Relaxed structures from a DFT study of Ti on Ru's site at the top of the slip by 1/3[1-100] on (0001) in Ru (P63/mmc)

They can include metastable forms and reference structures, such as a clean host or a free molecule. Learned potentials proposed many of the starting structures, and made any amorphous part.

A guest at one site (Ru119Ti), relaxed in r2SCAN with the slip held:
120
Lattice="8.1128 -4.6839 0 0 9.3679 0 0 0.8743 21.4274" pbc="T T T"
Ru 5.409 -1.563 0.987
Ru 1.352 0.779 0.994
Ru 4.056 0.779 0.994
Ru 6.763 0.781 0.99
Ru 0.001 3.122 1
Ru 2.704 3.123 0.986
Ru 5.408 3.122 1
Ru 1.351 5.466 0.99
Ru 4.058 5.466 0.99
Ru 6.759 5.465 0.99
Ru 0 7.805 0.987
Ru 2.704 7.809 0.997
Ru 8.112 -3.119 3.123
Ru 4.052 -0.783 3.133
Ru 6.762 -0.783 3.141
Ru 5.41 1.565 3.123
Ru 1.346 3.903 3.125
Ru 4.063 3.903 3.125
Ru 6.76 3.901 3.141
Ru 0 6.247 3.136
Ru 2.704 6.248 3.139
Ru 5.409 6.247 3.136
Ru 1.357 8.584 3.133
Ru 2.704 1.562 3.151
Ru 6.76 0.776 5.247
Ru 2.704 3.13 5.231
Ru 1.349 5.465 5.249
Ru 4.059 5.465 5.249
Ru 6.761 5.46 5.247
Ru 5.409 -1.563 5.252
Ru 1.36 0.785 5.26
Ru 4.049 0.785 5.26
Ru 0.012 3.117 5.266
Ru 5.396 3.117 5.266
Ru 0 7.805 5.252
Ru 2.704 7.814 5.266
Ru 8.069 -3.122 7.347
Ru 5.452 1.562 7.347
Ru 2.704 6.236 7.349
Ru 4.057 -0.788 7.375
Ru 6.765 -0.78 7.357
Ru 8.107 1.561 7.356
Ru 1.33 3.92 7.364
Ru 4.078 3.92 7.364
Ru 6.756 3.904 7.357
Ru 5.414 6.245 7.356
Ru 1.352 8.579 7.375
Ti 2.704 1.552 7.46
Ru 2.704 3.975 9.639
Ru 6.775 -3.023 9.673
Ru 2.704 -0.683 9.669
Ru 5.41 -0.687 9.668
Ru 8.109 -0.686 9.667
Ru 1.308 1.653 9.692
Ru 4.101 1.653 9.692
Ru 6.746 1.661 9.673
Ru 5.413 3.998 9.667
Ru 8.112 3.997 9.668
Ru 1.372 6.343 9.659
Ru 4.036 6.343 9.659
Ru 5.405 -2.249 11.77
Ru 1.353 0.087 11.78
Ru 4.055 0.087 11.78
Ru 6.759 0.094 11.775
Ru 0 2.442 11.779
Ru 2.704 2.436 11.764
Ru 5.409 2.442 11.779
Ru 1.356 4.778 11.764
Ru 4.052 4.778 11.764
Ru 6.762 4.778 11.775
Ru 0.004 7.119 11.77
Ru 2.704 7.118 11.774
Ru 6.758 -3.028 13.888
Ru 2.704 -0.687 13.896
Ru 5.408 -0.688 13.889
Ru 1.355 1.655 13.893
Ru 4.054 1.655 13.893
Ru 6.763 1.656 13.888
Ru 0.002 4 13.889
Ru 2.704 3.996 13.884
Ru 5.406 4 13.889
Ru 1.351 6.337 13.888
Ru 4.058 6.337 13.888
Ru 0.001 8.68 13.889
Ru 5.409 -2.249 16.036
Ru 1.351 0.093 16.035
Ru 4.057 0.093 16.035
Ru 6.761 0.093 16.034
Ru 0 2.437 16.03
Ru 2.704 2.437 16.034
Ru 5.409 2.437 16.03
Ru 1.351 4.777 16.034
Ru 4.057 4.777 16.034
Ru 6.761 4.777 16.034
Ru -0.001 7.119 16.036
Ru 2.704 7.12 16.033
Ru 6.761 -3.029 18.166
Ru 2.704 -0.686 18.167
Ru 5.408 -0.687 18.166
Ru 1.354 1.656 18.164
Ru 4.055 1.656 18.164
Ru 6.76 1.655 18.166
Ru 0.001 3.996 18.167
Ru 2.704 3.997 18.159
Ru 5.408 3.996 18.167
Ru 1.352 6.338 18.166
Ru 4.057 6.338 18.166
Ru 0.001 8.681 18.166
Ru 5.409 -2.248 20.287
Ru 1.354 0.093 20.287
Ru 4.055 0.093 20.287
Ru 6.762 0.093 20.287
Ru 0.002 2.437 20.284
Ru 2.704 2.437 20.302
Ru 5.407 2.437 20.284
Ru 1.351 4.776 20.286
Ru 4.057 4.776 20.286
Ru 6.759 4.777 20.287
Ru 0 7.12 20.287
Ru 2.704 7.121 20.284

A guest at one site (Ru119Ti), relaxed in r2SCAN with the slip held:
120
Lattice="8.1128 -4.6839 0 0 9.3679 0 0 0.8743 21.4274" pbc="T T T"
Ru 5.407 -1.56 0.992
Ru 1.352 0.779 1.013
Ru 4.061 0.775 0.983
Ru 6.76 0.78 0.991
Ru 0.002 3.131 0.983
Ru 2.702 3.131 0.983
Ru 5.41 3.124 0.992
Ru 8.104 3.121 0.983
Ru 1.352 5.463 0.993
Ru 4.057 5.464 0.991
Ru 6.756 5.459 0.983
Ru 2.713 7.805 0.983
Ru 8.11 -3.122 3.114
Ru 4.05 -0.776 3.143
Ru 6.759 -0.782 3.137
Ru 2.707 1.562 3.114
Ru 5.406 1.562 3.138
Ru 1.352 3.897 3.14
Ru 4.058 3.902 3.137
Ru 6.767 3.907 3.143
Ru 0 6.245 3.136
Ru 2.704 6.245 3.136
Ru 5.411 6.246 3.138
Ru 1.352 8.584 3.118
Ru 5.409 -1.561 5.255
Ti 1.352 0.785 5.313
Ru 4.055 0.771 5.261
Ru 6.76 0.781 5.255
Ru 0.002 3.134 5.256
Ru 2.703 3.134 5.256
Ru 5.408 3.123 5.255
Ru 8.104 3.117 5.259
Ru 1.352 5.465 5.25
Ru 4.057 5.465 5.255
Ru 6.762 5.455 5.261
Ru 2.713 7.801 5.259
Ru 1.352 3.902 7.35
Ru 8.088 -3.113 7.4
Ru 4.044 -0.782 7.361
Ru 6.756 -0.772 7.355
Ru 2.729 1.571 7.4
Ru 5.403 1.563 7.36
Ru 4.061 3.912 7.355
Ru 6.773 3.902 7.361
Ru 0.009 6.237 7.358
Ru 2.696 6.237 7.358
Ru 5.414 6.247 7.36
Ru 1.352 8.568 7.391
Ru 6.753 -3.025 9.675
Ru 2.718 -0.681 9.683
Ru 5.404 -0.687 9.665
Ru 1.352 1.629 9.656
Ru 4.064 1.659 9.675
Ru 6.765 1.655 9.669
Ru 0.006 3.997 9.661
Ru 2.699 3.997 9.661
Ru 5.413 3.997 9.665
Ru 8.099 4.003 9.683
Ru 1.352 6.346 9.668
Ru 4.052 6.339 9.669
Ru 5.406 -2.248 11.773
Ru 1.352 0.094 11.775
Ru 4.057 0.096 11.773
Ru 6.763 0.091 11.766
Ru 0.003 2.437 11.773
Ru 2.701 2.437 11.773
Ru 5.411 2.436 11.773
Ru 8.111 2.434 11.773
Ru 1.352 4.778 11.767
Ru 4.054 4.775 11.766
Ru 6.76 4.78 11.773
Ru 2.706 7.118 11.773
Ru 6.762 -3.029 13.888
Ru 2.706 -0.687 13.892
Ru 5.409 -0.685 13.887
Ru 1.352 1.653 13.889
Ru 4.056 1.655 13.888
Ru 6.761 1.653 13.889
Ru 0 3.998 13.888
Ru 2.704 3.998 13.888
Ru 5.408 3.999 13.887
Ru 8.112 3.997 13.892
Ru 1.352 6.338 13.889
Ru 4.056 6.337 13.889
Ru 5.408 -2.248 16.033
Ru 1.352 0.094 16.033
Ru 4.056 0.094 16.034
Ru 6.761 0.093 16.032
Ru 0.001 2.435 16.031
Ru 2.704 2.435 16.031
Ru 5.409 2.436 16.033
Ru 8.111 2.436 16.034
Ru 1.352 4.778 16.032
Ru 4.056 4.777 16.032
Ru 6.761 4.778 16.034
Ru 2.706 7.12 16.034
Ru 6.763 -3.031 18.164
Ru 2.705 -0.685 18.164
Ru 5.408 -0.686 18.163
Ru 1.352 1.655 18.172
Ru 4.054 1.653 18.164
Ru 6.76 1.655 18.166
Ru 0.002 3.997 18.162
Ru 2.703 3.997 18.162
Ru 5.409 3.998 18.163
Ru 1.352 6.337 18.163
Ru 4.057 6.339 18.166
Ru -0.001 8.683 18.164
Ru 5.408 -2.248 20.284
Ru 1.352 0.095 20.291
Ru 4.055 0.094 20.29
Ru 6.76 0.094 20.282
Ru 0.001 2.436 20.291
Ru 2.703 2.436 20.291
Ru 5.409 2.436 20.284
Ru 1.352 4.776 20.29
Ru 4.057 4.778 20.282
Ru 6.762 4.778 20.29
Ru -0.001 7.118 20.283
Ru 2.705 7.118 20.283

A guest at one site (Ru119Ti), relaxed in r2SCAN with the slip held:
120
Lattice="8.1128 -4.6839 0 0 9.3679 0 0 0.8743 21.4274" pbc="T T T"
Ru 5.41 -1.559 0.99
Ru 1.346 0.777 0.974
Ru 4.062 0.777 0.974
Ru 6.759 0.778 0.989
Ru 0.005 3.12 0.999
Ru 2.704 3.129 0.977
Ru 5.404 3.12 0.999
Ru 8.111 3.124 0.99
Ru 1.354 5.466 0.99
Ru 4.055 5.466 0.99
Ru 6.762 5.462 0.989
Ru 2.704 7.811 0.996
Ru 8.099 -3.114 3.14
Ru 4.055 -0.796 3.139
Ru 6.759 -0.781 3.141
Ti 2.704 1.564 3.132
Ru 5.422 1.57 3.14
Ru 1.337 3.911 3.138
Ru 4.072 3.911 3.138
Ru 6.762 3.903 3.141
Ru 0 6.245 3.142
Ru 2.704 6.243 3.139
Ru 5.408 6.245 3.142
Ru 1.354 8.571 3.139
Ru 5.41 -1.559 5.262
Ru 1.351 0.777 5.279
Ru 4.057 0.777 5.279
Ru 6.759 0.777 5.264
Ru 0.006 3.121 5.257
Ru 2.704 3.123 5.27
Ru 5.403 3.121 5.257
Ru 8.111 3.125 5.262
Ru 1.355 5.468 5.261
Ru 4.053 5.468 5.261
Ru 6.762 5.461 5.264
Ru 2.704 7.812 5.254
Ru 2.704 1.569 7.343
Ru 8.097 -3.118 7.374
Ru 4.054 -0.79 7.379
Ru 6.761 -0.786 7.36
Ru 5.425 1.565 7.374
Ru 8.111 1.561 7.363
Ru 1.349 3.908 7.377
Ru 4.059 3.908 7.377
Ru 6.761 3.898 7.36
Ru 2.704 6.248 7.358
Ru 5.41 6.245 7.363
Ru 1.354 8.578 7.379
Ru 6.758 -3.028 9.669
Ru 2.704 -0.691 9.674
Ru 5.411 -0.684 9.671
Ru 1.354 1.652 9.665
Ru 4.055 1.652 9.665
Ru 6.763 1.656 9.669
Ru 0.002 3.998 9.669
Ru 2.704 3.991 9.664
Ru 5.407 3.998 9.669
Ru 8.111 4 9.671
Ru 1.351 6.341 9.666
Ru 4.058 6.341 9.666
Ru 5.408 -2.248 11.773
Ru 1.352 0.093 11.772
Ru 4.056 0.093 11.772
Ru 6.762 0.094 11.773
Ru 0.002 2.436 11.768
Ru 2.704 2.435 11.767
Ru 5.406 2.436 11.768
Ru 1.352 4.778 11.771
Ru 4.056 4.778 11.771
Ru 6.76 4.778 11.773
Ru 0.001 7.12 11.773
Ru 2.704 7.119 11.772
Ru 6.761 -3.029 13.887
Ru 2.704 -0.686 13.889
Ru 5.408 -0.687 13.888
Ru 1.354 1.656 13.887
Ru 4.054 1.656 13.887
Ru 6.76 1.655 13.887
Ru 0.002 3.996 13.888
Ru 2.704 3.996 13.886
Ru 5.407 3.996 13.888
Ru 1.351 6.339 13.888
Ru 4.057 6.339 13.888
Ru 0 8.681 13.888
Ru 5.409 -2.248 16.033
Ru 1.353 0.093 16.031
Ru 4.056 0.093 16.031
Ru 6.761 0.093 16.031
Ru 0.001 2.437 16.03
Ru 2.704 2.436 16.041
Ru 5.407 2.437 16.03
Ru 1.351 4.777 16.03
Ru 4.057 4.777 16.03
Ru 6.76 4.777 16.031
Ru 0 7.12 16.033
Ru 2.704 7.121 16.03
Ru 6.76 -3.029 18.161
Ru 2.704 -0.685 18.165
Ru 5.409 -0.687 18.162
Ru 1.353 1.655 18.165
Ru 4.056 1.655 18.165
Ru 6.762 1.655 18.161
Ru 0.003 3.996 18.166
Ru 2.704 3.997 18.165
Ru 5.406 3.996 18.166
Ru 1.351 6.34 18.161
Ru 4.057 6.34 18.161
Ru 0 8.68 18.162
Ru 5.409 -2.248 20.284
Ru 8.109 -2.242 20.28
Ru 1.356 0.087 20.28
Ru 4.053 0.087 20.28
Ru 6.762 0.093 20.287
Ru 2.704 2.437 20.305
Ru 5.413 2.442 20.28
Ru 1.344 4.778 20.279
Ru 4.064 4.778 20.279
Ru 6.759 4.776 20.287
Ru 0 7.12 20.284
Ru 2.704 7.12 20.285

A guest at one site (Ru119Ti), relaxed in r2SCAN with the slip held:
120
Lattice="8.1128 -4.6839 0 0 9.3679 0 0 0.8743 21.4274" pbc="T T T"
Ru 5.409 -1.562 0.994
Ti 1.352 0.782 0.991
Ru 4.07 0.771 0.994
Ru 6.762 0.78 0.995
Ru 0.003 3.138 0.995
Ru 2.701 3.138 0.995
Ru 5.408 3.122 0.994
Ru 8.1 3.116 0.993
Ru 1.352 5.466 0.995
Ru 4.056 5.464 0.995
Ru 6.747 5.455 0.994
Ru 2.718 7.8 0.993
Ru 4.049 -0.776 3.136
Ru 6.759 -0.783 3.142
Ru 5.408 1.563 3.145
Ru 1.352 3.898 3.137
Ru 4.058 3.901 3.142
Ru 6.768 3.908 3.136
Ru 0 6.246 3.144
Ru 2.704 6.246 3.144
Ru 5.409 6.247 3.145
Ru 8.109 -3.121 3.161
Ru 2.709 1.563 3.161
Ru 1.352 8.579 3.163
Ru 5.408 -1.56 5.258
Ru 1.352 0.78 5.254
Ru 4.058 0.775 5.269
Ru 6.761 0.779 5.263
Ru 0.003 3.13 5.266
Ru 2.701 3.13 5.266
Ru 5.409 3.124 5.258
Ru 8.104 3.121 5.27
Ru 1.352 5.467 5.256
Ru 4.056 5.462 5.263
Ru 6.759 5.459 5.269
Ru 2.713 7.805 5.27
Ru 8.111 -3.116 7.366
Ru 4.051 -0.779 7.364
Ru 6.759 -0.781 7.366
Ru 2.706 1.568 7.366
Ru 5.41 1.56 7.367
Ru 1.352 3.903 7.356
Ru 4.058 3.903 7.366
Ru 6.766 3.905 7.364
Ru 0 6.242 7.368
Ru 2.705 6.242 7.368
Ru 5.407 6.244 7.367
Ru 1.352 8.581 7.364
Ru 6.76 -3.03 9.666
Ru 2.705 -0.685 9.669
Ru 5.41 -0.687 9.665
Ru 1.352 1.647 9.664
Ru 4.057 1.654 9.666
Ru 6.761 1.656 9.67
Ru 0 3.998 9.665
Ru 2.704 3.998 9.665
Ru 5.407 3.997 9.665
Ru 1.352 6.341 9.669
Ru 4.057 6.34 9.67
Ru -0.001 8.682 9.669
Ru 5.41 -2.248 11.769
Ru 1.352 0.094 11.771
Ru 4.056 0.094 11.77
Ru 6.762 0.093 11.768
Ru 0.002 2.436 11.767
Ru 2.702 2.436 11.767
Ru 5.407 2.436 11.769
Ru 1.352 4.777 11.769
Ru 4.055 4.777 11.768
Ru 6.761 4.778 11.77
Ru -0.001 7.12 11.771
Ru 2.705 7.12 11.771
Ru 6.762 -3.03 13.885
Ru 2.705 -0.686 13.885
Ru 5.408 -0.686 13.885
Ru 1.352 1.655 13.897
Ru 4.055 1.654 13.885
Ru 6.76 1.655 13.886
Ru 0.002 3.997 13.884
Ru 2.702 3.997 13.884
Ru 5.409 3.998 13.885
Ru 8.112 3.998 13.885
Ru 1.352 6.338 13.885
Ru 4.057 6.339 13.886
Ru 5.407 -2.249 16.028
Ru 1.352 0.092 16.031
Ru 4.055 0.094 16.034
Ru 6.76 0.095 16.027
Ru 0 2.436 16.032
Ru 2.704 2.436 16.032
Ru 5.41 2.435 16.028
Ru 8.112 2.435 16.028
Ru 1.352 4.777 16.033
Ru 4.057 4.779 16.027
Ru 6.762 4.778 16.034
Ru 2.706 7.118 16.028
Ru 6.757 -3.037 18.154
Ru 2.714 -0.687 18.155
Ru 5.408 -0.687 18.165
Ru 4.06 1.647 18.154
Ru 1.352 1.655 18.178
Ru 6.761 1.654 18.162
Ru 0.004 4.005 18.154
Ru 2.7 4.005 18.154
Ru 5.409 3.997 18.165
Ru 8.104 3.997 18.155
Ru 1.352 6.339 18.165
Ru 4.057 6.338 18.162
Ru 5.41 -2.246 20.284
Ru 8.108 -2.246 20.269
Ru 1.352 0.087 20.267
Ru 4.051 0.097 20.296
Ru 6.759 0.092 20.284
Ru 2.709 2.438 20.269
Ru 5.407 2.438 20.284
Ru 1.352 4.772 20.293
Ru 4.058 4.776 20.284
Ru 6.766 4.781 20.296
Ru 0.002 7.119 20.283
Ru 2.702 7.119 20.283

A guest at one site (Ru119Ti), relaxed in r2SCAN with the slip held:
120
Lattice="8.1128 -4.6839 0 0 9.3679 0 0 0.8743 21.4274" pbc="T T T"
Ru 5.408 -1.56 0.995
Ru 1.352 0.78 0.978
Ru 4.062 0.775 1.007
Ru 6.76 0.78 0.999
Ru 0.003 3.131 1.005
Ru 2.701 3.131 1.005
Ru 5.409 3.124 0.995
Ru 8.104 3.12 1.007
Ru 1.352 5.464 0.995
Ru 4.057 5.464 0.999
Ru 6.755 5.459 1.007
Ru 2.713 7.804 1.007
Ru 4.054 -0.78 3.14
Ru 6.76 -0.779 3.145
Ru 0.001 1.562 3.14
Ru 2.703 1.562 3.14
Ru 5.41 1.561 3.146
Ru 8.111 1.559 3.144
Ru 1.352 3.901 3.14
Ru 4.057 3.905 3.145
Ru 6.763 3.904 3.14
Ru 2.706 6.243 3.144
Ru 5.407 6.245 3.146
Ru 1.352 8.587 3.141
Ru 5.408 -1.561 5.26
Ru 1.352 0.782 5.253
Ru 4.053 0.779 5.261
Ru 6.76 0.781 5.259
Ru 0 3.123 5.26
Ru 2.704 3.123 5.26
Ru 5.409 3.123 5.26
Ru 1.352 5.464 5.259
Ru 4.057 5.465 5.259
Ru 6.764 5.463 5.261
Ru 0 7.806 5.261
Ru 2.704 7.806 5.261
Ru 4.055 -0.781 7.362
Ru 6.761 -0.779 7.362
Ru 0 1.562 7.366
Ru 2.704 1.562 7.366
Ru 5.407 1.561 7.362
Ru 1.352 3.904 7.36
Ru 4.056 3.905 7.362
Ru 6.762 3.902 7.362
Ru 0.001 6.244 7.361
Ru 2.704 6.244 7.361
Ru 5.41 6.244 7.362
Ru 1.352 8.589 7.365
Ru 6.76 -3.031 9.663
Ru 2.704 -0.685 9.662
Ru 5.409 -0.686 9.662
Ru 1.352 1.654 9.675
Ru 4.057 1.653 9.663
Ru 6.761 1.656 9.665
Ru 0.001 3.995 9.661
Ru 2.703 3.995 9.661
Ru 5.408 3.998 9.662
Ru 1.352 6.339 9.663
Ru 4.056 6.34 9.665
Ru 0.001 8.683 9.662
Ru 5.408 -2.248 11.764
Ru 1.352 0.094 11.771
Ru 4.056 0.094 11.769
Ru 6.761 0.094 11.763
Ru 0.001 2.435 11.77
Ru 2.703 2.435 11.77
Ru 5.409 2.436 11.764
Ru 1.352 4.778 11.768
Ru 4.056 4.778 11.763
Ru 6.762 4.778 11.769
Ru 0 7.119 11.765
Ru 2.705 7.119 11.765
Ru 6.756 -3.035 13.877
Ru 2.713 -0.686 13.877
Ru 5.409 -0.686 13.886
Ru 4.061 1.649 13.877
Ru 1.352 1.654 13.905
Ru 6.76 1.654 13.882
Ru 0.004 4.004 13.875
Ru 2.701 4.004 13.875
Ru 5.409 3.998 13.886
Ru 8.104 3.997 13.877
Ru 1.352 6.338 13.887
Ru 4.057 6.338 13.882
Ru 5.409 -2.247 16.029
Ru 8.108 -2.245 16.011
Ru 1.352 0.086 16.011
Ru 4.051 0.097 16.037
Ru 6.759 0.093 16.031
Ru 2.71 2.439 16.011
Ru 5.408 2.437 16.029
Ru 1.352 4.774 16.037
Ru 4.058 4.777 16.031
Ru 6.766 4.781 16.037
Ru 0.002 7.118 16.029
Ru 2.703 7.118 16.029
Ru 6.749 -3.038 18.165
Ru 2.717 -0.692 18.165
Ru 5.41 -0.688 18.167
Ru 4.068 1.646 18.165
Ti 1.352 1.655 18.16
Ru 6.761 1.655 18.166
Ru 0.003 4.011 18.165
Ru 2.701 4.011 18.165
Ru 5.407 3.996 18.167
Ru 8.1 3.992 18.165
Ru 1.352 6.342 18.168
Ru 4.056 6.339 18.166
Ru 5.409 -2.246 20.293
Ru 8.109 -2.247 20.31
Ru 1.352 0.088 20.31
Ru 4.051 0.097 20.285
Ru 6.759 0.093 20.291
Ru 2.708 2.437 20.31
Ru 5.408 2.438 20.293
Ru 1.352 4.772 20.284
Ru 4.058 4.776 20.291
Ru 6.766 4.781 20.285
Ru 0.002 7.119 20.293
Ru 2.703 7.119 20.293
